Relaxed crystal structures

Ba6Ge2O (P21/c), relaxed in r2SCAN:
{"group": "P2_1/c", "cell": {"a": 7.612, "b": 8.134, "c": 13.375, "beta": 124.53}, "sites": [["Ba", "4e", 0.1277, 0.2018, 0.4436], ["Ba", "4e", 0.2391, 0.6804, 0.4469], ["Ba", "4e", 0.3415, 0.0317, 0.2383], ["Ge", "4e", 0.2251, 0.0712, 0.7495], ["O", "2a", 0, 0, 0]]}

Ba4GeP4 (P-43n), relaxed in r2SCAN:
{"group": "P-43n", "cell": {"a": 13.162}, "sites": [["Ba", "8e", 0.3551, 0.3551, 0.3551], ["Ba", "24i", 0.1321, 0.0951, 0.3552], ["Ge", "2a", 0, 0, 0], ["Ge", "6c", 0.25, 0.5, 0], ["P", "8e", 0.1041, 0.1041, 0.1041], ["P", "24i", 0.1032, 0.3489, 0.3884]]}

Ba3GeI2 (C2/m), relaxed in r2SCAN:
{"group": "C2/m", "cell": {"a": 8.643, "b": 14.946, "c": 8.804, "beta": 109.05}, "sites": [["Ba", "4i", 0.206, 0, 0.2106], ["Ba", "8j", 0.2551, 0.3169, 0.215], ["Ge", "4g", 0, 0.1678, 0], ["I", "2b", 0, 0.5, 0], ["I", "2c", 0, 0, 0.5], ["I", "4h", 0, 0.3452, 0.5]]}

Ba4GeSe2 (I-42d), relaxed in r2SCAN:
{"group": "I-42d", "cell": {"a": 9.98, "c": 10.132}, "sites": [["Ge", "4a", 0, 0, 0], ["Se", "8d", 0.618, 0.25, 0.125], ["Ba", "16e", 0.0633, 0.8151, 0.3031]]}

Ba3Ge4S (I4/mcm), relaxed in r2SCAN:
{"group": "I4/mcm", "cell": {"a": 8.764, "c": 12.665}, "sites": [["Ba", "4a", 0, 0, 0.25], ["Ba", "8h", 0.6821, 0.1821, 0], ["Ge", "16l", 0.1055, 0.6055, 0.1829], ["S", "4c", 0, 0, 0]]}

Ba3Ge4Te (I4/mcm), relaxed in HSEsol:
{"group": "I4/mcm", "cell": {"a": 8.908, "c": 13.066}, "sites": [["Ba", "4a", 0, 0, 0.25], ["Ba", "8h", 0.6681, 0.1681, 0], ["Ge", "16l", 0.1047, 0.6047, 0.185], ["Te", "4c", 0, 0, 0]]}

Ba3Ge4S (Pnma), relaxed in HSEsol:
{"group": "Pnma", "cell": {"a": 8.837, "b": 12.397, "c": 8.638}, "sites": [["Ba", "4c", 0.444, 0.25, 0.0927], ["Ba", "8d", 0.2557, 0.0471, 0.7383], ["S", "4b", 0, 0, 0.5], ["Ge", "8d", 0.0541, 0.1454, 0.0514], ["Ge", "4c", -0.0019, 0.25, 0.8109], ["Ge", "4c", 0.8116, 0.25, 0.0362]]}

Ba3Ge4Se (Pnma), relaxed in r2SCAN:
{"group": "Pnma", "cell": {"a": 9.05, "b": 12.924, "c": 8.841}, "sites": [["Ba", "4c", 0.4565, 0.25, 0.0997], ["Ba", "8d", 0.2692, 0.0545, 0.726], ["Se", "4b", 0, 0, 0.5], ["Ge", "8d", 0.0703, 0.1496, 0.046], ["Ge", "4c", 0.0113, 0.25, 0.8097], ["Ge", "4c", 0.8302, 0.25, 0.0341]]}
